Relaxed structures: Fm-3m LiF(100) on Fddd Sc2S3(111)

9 cells of LiF(100) on 1 of Sc2S3(111), with [01-3] along [1-10]; the film is strained by +3.2% and −0.4% in the plane and −0.7% along its normal. The learned potential PET-MAD placed the film on the substrate, for up to three pairs of terminations. DFT then relaxed up to 6 Å on each side of the interface, with the rest of the substrate held and the rest of the film rigid, and the same atoms of each slab alone.

The interface (81 F, 81 Li, 48 S and 32 Sc atoms), relaxed in r2SCAN+rVV10:
242
Lattice="6.3706 0 0 2.1405 11.4297 0 0 0 56" pbc="T T F"
S 7.88 8.367 7.321
S 0.203 0.517 8.436
Sc 1.22 6.447 8.622
S 3.232 2.327 8.956
Sc 7.775 9.824 9.283
S 6.492 4.271 9.374
S 3.302 5.975 9.881
Sc 2.149 0.36 9.981
Sc 5.377 1.959 10.135
S 6.532 7.724 10.417
Sc 2.264 3.767 10.774
S 3.312 9.528 10.86
S 6.544 11.221 11.098
Sc 5.45 5.56 11.335
S 1.062 1.648 11.754
Sc 2.255 7.328 11.825
S 4.357 3.444 12.182
S 1.215 5.164 12.699
Sc 2.197 10.919 12.737
S 4.294 6.867 13.227
S 7.605 8.75 13.696
Sc 3.287 4.702 14.173
S 4.324 10.456 14.232
S 5.402 0.744 14.721
S 2.216 2.616 15.232
Sc 3.287 8.292 15.153
Sc 6.472 10.021 15.625
S 5.368 4.345 15.684
Sc 1.146 0.422 16.124
S 2.279 6.086 16.088
Sc 4.332 2.181 16.604
S 5.339 7.946 16.641
S 2.25 9.688 17.044
Sc 1.146 4.012 17.104
S 5.402 11.417 17.496
Sc 4.332 5.741 17.576
S 6.447 1.859 18.007
S 3.295 3.577 18.496
Sc 4.332 9.331 18.555
S 6.384 5.283 19.033
S 3.324 7.166 19.501
Sc 5.377 3.118 19.979
S 6.413 8.871 20.038
S 3.261 10.59 20.527
S 4.306 1.032 21.038
Sc 5.377 6.707 20.959
Sc 2.191 8.436 21.43
S 1.087 2.76 21.49
S 4.369 4.502 21.893
Sc 5.377 10.268 21.93
Sc 6.421 0.596 22.41
S 7.429 6.362 22.447
Sc 3.236 2.428 22.91
S 4.34 8.104 22.85
S 7.492 9.832 23.302
Sc 6.421 4.157 23.381
S 2.166 0.274 23.813
S 5.385 1.993 24.302
Sc 6.421 7.746 24.361
S 2.103 3.698 24.839
S 5.41 5.59 25.304
Sc 1.113 1.514 25.733
S 2.12 7.274 25.864
S 5.332 8.986 26.355
S 2.241 10.773 26.735
Sc 1.075 5.145 26.75
S 3.152 1.18 27.341
Sc 4.249 6.855 27.277
S 6.32 2.892 27.545
Sc 7.434 8.655 27.783
S 3.122 4.76 28.286
Sc 4.302 10.429 28.325
Sc 5.379 0.643 28.475
S 6.381 6.517 28.659
Sc 1.864 2.613 29.04
S 3.18 8.209 29.186
S 6.434 10.142 29.603
S 0.972 0.488 30.018
Sc 2.023 6.057 30.268
S 0.909 3.959 30.771
F 3.444 6 31.763
F 7.407 7.026 31.874
Li 5.469 6.343 32.182
Li 6.728 8.909 32.532
Li 0.717 2.178 32.68
Li 3.03 7.706 32.689
F 4.902 8.151 32.754
F 2.278 9.434 32.802
Li 4.191 10.102 32.825
Li 7.979 11.289 32.816
F 5.172 1.768 32.86
Li 4.483 3.521 32.939
F 6.074 10.704 32.881
F 1.393 0.483 32.998
Li 3.263 1.102 32.965
F 2.635 3.008 33.006
Li 1.501 4.611 32.963
F 5.908 4.718 33.065
F 2.943 7.444 34.676
Li 4.901 8.124 34.739
F 0.609 2.481 34.832
F 1.773 5.043 34.767
F 6.787 8.732 34.797
Li 2.267 9.401 34.772
F 4.179 9.989 34.84
Li 6.08 10.637 34.824
Li 1.338 0.488 34.876
F 3.255 1.13 34.906
Li 5.159 1.753 34.855
Li 2.512 3.005 34.888
F 4.34 3.735 34.919
Li 6.157 4.434 34.893
Li 7.401 6.891 34.943
F 7.96 11.299 34.861
Li 3.697 5.636 34.97
F 5.523 6.323 34.989
F 1.322 0.515 36.83
Li 3.221 1.13 36.837
F 5.105 1.793 36.842
Li 0.605 2.435 36.822
F 2.482 3.074 36.84
F 6.27 4.352 36.845
Li 1.772 4.965 36.845
F 7.474 6.88 36.845
Li 2.977 7.534 36.844
F 4.847 8.154 36.845
Li 6.744 8.785 36.82
F 2.275 9.389 36.811
Li 4.166 10.022 36.813
F 6.062 10.66 36.831
Li 7.946 11.297 36.827
Li 4.378 3.68 36.852
F 3.642 5.621 36.857
Li 5.547 6.278 36.873
Li 1.31 0.522 38.812
F 3.199 1.157 38.812
Li 5.087 1.792 38.812
F 0.605 2.427 38.812
Li 2.494 3.062 38.812
F 4.382 3.697 38.812
Li 6.271 4.332 38.812
F 1.789 4.967 38.812
Li 3.677 5.602 38.812
F 5.566 6.237 38.812
Li 7.454 6.872 38.812
F 2.972 7.507 38.812
Li 4.861 8.142 38.812
F 6.749 8.777 38.812
Li 2.267 9.412 38.812
F 4.156 10.047 38.812
Li 6.044 10.682 38.812
F 7.933 11.317 38.812
F 1.31 0.522 40.781
Li 3.199 1.157 40.781
F 5.087 1.792 40.781
Li 0.605 2.427 40.781
F 2.494 3.062 40.781
Li 4.382 3.697 40.781
F 6.271 4.332 40.781
Li 1.789 4.967 40.781
F 3.677 5.602 40.781
Li 5.566 6.237 40.781
F 7.454 6.872 40.781
Li 2.972 7.507 40.781
F 4.861 8.142 40.781
Li 6.749 8.777 40.781
F 2.267 9.412 40.781
Li 4.156 10.047 40.781
F 6.044 10.682 40.781
Li 7.933 11.317 40.781
Li 1.31 0.522 42.75
F 3.199 1.157 42.75
Li 5.087 1.792 42.75
F 0.605 2.427 42.75
Li 2.494 3.062 42.75
F 4.382 3.697 42.75
Li 6.271 4.332 42.75
F 1.789 4.967 42.75
Li 3.677 5.602 42.75
F 5.566 6.237 42.75
Li 7.454 6.872 42.75
F 2.972 7.507 42.75
Li 4.861 8.142 42.75
F 6.749 8.777 42.75
Li 2.267 9.412 42.75
F 4.156 10.047 42.75
Li 6.044 10.682 42.75
F 7.933 11.317 42.75
F 1.31 0.522 44.72
Li 3.199 1.157 44.72
F 5.087 1.792 44.72
Li 0.605 2.427 44.72
F 2.494 3.062 44.72
Li 4.382 3.697 44.72
F 6.271 4.332 44.72
Li 1.789 4.967 44.72
F 3.677 5.602 44.72
Li 5.566 6.237 44.72
F 7.454 6.872 44.72
Li 2.972 7.507 44.72
F 4.861 8.142 44.72
Li 6.749 8.777 44.72
F 2.267 9.412 44.72
Li 4.156 10.047 44.72
F 6.044 10.682 44.72
Li 7.933 11.317 44.72
Li 1.315 0.525 46.704
F 3.201 1.157 46.692
Li 5.092 1.795 46.704
F 0.608 2.427 46.692
Li 2.498 3.065 46.704
F 4.385 3.697 46.692
Li 6.276 4.335 46.704
F 1.791 4.967 46.692
Li 3.682 5.605 46.704
F 5.568 6.237 46.692
Li 7.459 6.875 46.704
F 2.974 7.507 46.692
Li 4.865 8.145 46.704
F 6.752 8.777 46.692
Li 2.272 9.415 46.704
F 4.158 10.047 46.692
Li 6.049 10.685 46.704
F 7.935 11.317 46.692
Li 3.201 1.158 48.623
Li 0.607 2.428 48.623
Li 4.384 3.698 48.623
Li 1.791 4.968 48.623
Li 5.568 6.238 48.623
Li 2.974 7.508 48.623
Li 6.751 8.778 48.623
Li 4.158 10.048 48.623
Li 7.935 11.318 48.623
F 1.314 0.523 48.703
F 5.091 1.793 48.703
F 2.498 3.063 48.703
F 6.275 4.333 48.703
F 3.681 5.603 48.703
F 7.458 6.873 48.703
F 4.865 8.143 48.703
F 2.271 9.413 48.703
F 6.048 10.683 48.703

The strained slab of Fm-3m LiF(100) alone (81 F and 81 Li atoms), relaxed in r2SCAN+rVV10:
162
Lattice="6.3706 0 0 2.1405 11.4297 0 0 0 30.24" pbc="T T F"
F 1.305 0.513 7.213
F 5.082 1.784 7.213
F 2.489 3.053 7.213
F 6.266 4.324 7.214
F 3.673 5.592 7.213
F 7.45 6.863 7.213
F 4.855 8.134 7.214
F 2.262 9.403 7.213
F 6.039 10.673 7.214
Li 3.193 1.148 7.272
Li 0.6 2.416 7.273
Li 4.375 3.688 7.273
Li 1.785 4.958 7.273
Li 5.56 6.225 7.273
Li 2.966 7.5 7.272
Li 6.742 8.766 7.273
Li 4.149 10.037 7.274
Li 7.927 11.308 7.272
Li 1.303 0.513 9.199
F 3.193 1.149 9.209
Li 5.081 1.784 9.197
F 0.6 2.419 9.209
Li 2.489 3.052 9.198
F 4.376 3.688 9.209
Li 6.266 4.323 9.194
F 1.784 4.959 9.209
Li 3.672 5.593 9.198
F 5.561 6.228 9.209
Li 7.449 6.863 9.198
F 2.967 7.498 9.21
Li 4.854 8.132 9.197
F 6.744 8.768 9.209
Li 2.258 9.404 9.197
F 4.15 10.039 9.21
Li 6.037 10.674 9.196
F 7.927 11.309 9.209
F 1.304 0.514 11.18
Li 3.19 1.148 11.181
F 5.081 1.784 11.18
Li 0.597 2.42 11.181
F 2.487 3.054 11.18
Li 4.375 3.688 11.18
F 6.265 4.324 11.18
Li 1.78 4.959 11.18
F 3.671 5.594 11.18
Li 5.558 6.228 11.181
F 7.448 6.863 11.18
Li 2.963 7.498 11.18
F 4.854 8.134 11.18
Li 6.741 8.769 11.18
F 2.261 9.404 11.18
Li 4.148 10.037 11.18
F 6.038 10.674 11.18
Li 7.925 11.31 11.181
Li 1.302 0.514 13.153
F 3.191 1.149 13.153
Li 5.079 1.784 13.153
F 0.597 2.419 13.153
Li 2.486 3.054 13.153
F 4.374 3.689 13.153
Li 6.263 4.324 13.153
F 1.781 4.959 13.153
Li 3.669 5.594 13.153
F 5.558 6.229 13.153
Li 7.446 6.864 13.153
F 2.964 7.499 13.153
Li 4.853 8.134 13.153
F 6.741 8.769 13.153
Li 2.259 9.404 13.153
F 4.148 10.039 13.153
Li 6.036 10.674 13.153
F 7.925 11.309 13.153
F 1.302 0.514 15.123
Li 3.191 1.149 15.123
F 5.079 1.784 15.123
Li 0.597 2.419 15.123
F 2.486 3.054 15.123
Li 4.374 3.689 15.123
F 6.263 4.324 15.123
Li 1.781 4.959 15.123
F 3.669 5.594 15.123
Li 5.558 6.229 15.123
F 7.446 6.864 15.123
Li 2.964 7.499 15.123
F 4.853 8.134 15.123
Li 6.741 8.769 15.123
F 2.259 9.404 15.123
Li 4.148 10.039 15.123
F 6.036 10.674 15.123
Li 7.925 11.309 15.123
Li 1.302 0.514 17.092
F 3.191 1.149 17.092
Li 5.079 1.784 17.092
F 0.597 2.419 17.092
Li 2.486 3.054 17.092
F 4.374 3.689 17.092
Li 6.263 4.324 17.092
F 1.781 4.959 17.092
Li 3.669 5.594 17.092
F 5.558 6.229 17.092
Li 7.446 6.864 17.092
F 2.964 7.499 17.092
Li 4.853 8.134 17.092
F 6.741 8.769 17.092
Li 2.259 9.404 17.092
F 4.148 10.039 17.092
Li 6.036 10.674 17.092
F 7.925 11.309 17.092
F 1.302 0.514 19.061
Li 3.191 1.149 19.061
F 5.079 1.784 19.061
Li 0.597 2.419 19.061
F 2.486 3.054 19.061
Li 4.374 3.689 19.061
F 6.263 4.324 19.061
Li 1.781 4.959 19.061
F 3.669 5.594 19.061
Li 5.558 6.229 19.061
F 7.446 6.864 19.061
Li 2.964 7.499 19.061
F 4.853 8.134 19.061
Li 6.741 8.769 19.061
F 2.259 9.404 19.061
Li 4.148 10.039 19.061
F 6.036 10.674 19.061
Li 7.925 11.309 19.061
Li 1.307 0.517 21.045
F 3.193 1.149 21.034
Li 5.084 1.787 21.045
F 0.6 2.419 21.034
Li 2.49 3.057 21.045
F 4.377 3.689 21.034
Li 6.268 4.327 21.045
F 1.783 4.959 21.034
Li 3.674 5.597 21.045
F 5.56 6.229 21.034
Li 7.451 6.867 21.045
F 2.966 7.499 21.034
Li 4.857 8.137 21.045
F 6.744 8.769 21.034
Li 2.264 9.407 21.045
F 4.15 10.039 21.034
Li 6.041 10.677 21.045
F 7.927 11.309 21.034
F 1.306 0.515 23.045
Li 3.193 1.15 22.965
F 5.083 1.785 23.045
Li 0.599 2.42 22.965
F 2.49 3.055 23.045
Li 4.376 3.69 22.965
F 6.267 4.325 23.045
Li 1.783 4.96 22.965
F 3.673 5.595 23.045
Li 5.56 6.23 22.965
F 7.45 6.865 23.045
Li 2.966 7.5 22.965
F 4.857 8.135 23.045
Li 6.743 8.77 22.965
F 2.263 9.405 23.045
Li 4.15 10.04 22.965
F 6.04 10.675 23.045
Li 7.927 11.31 22.965
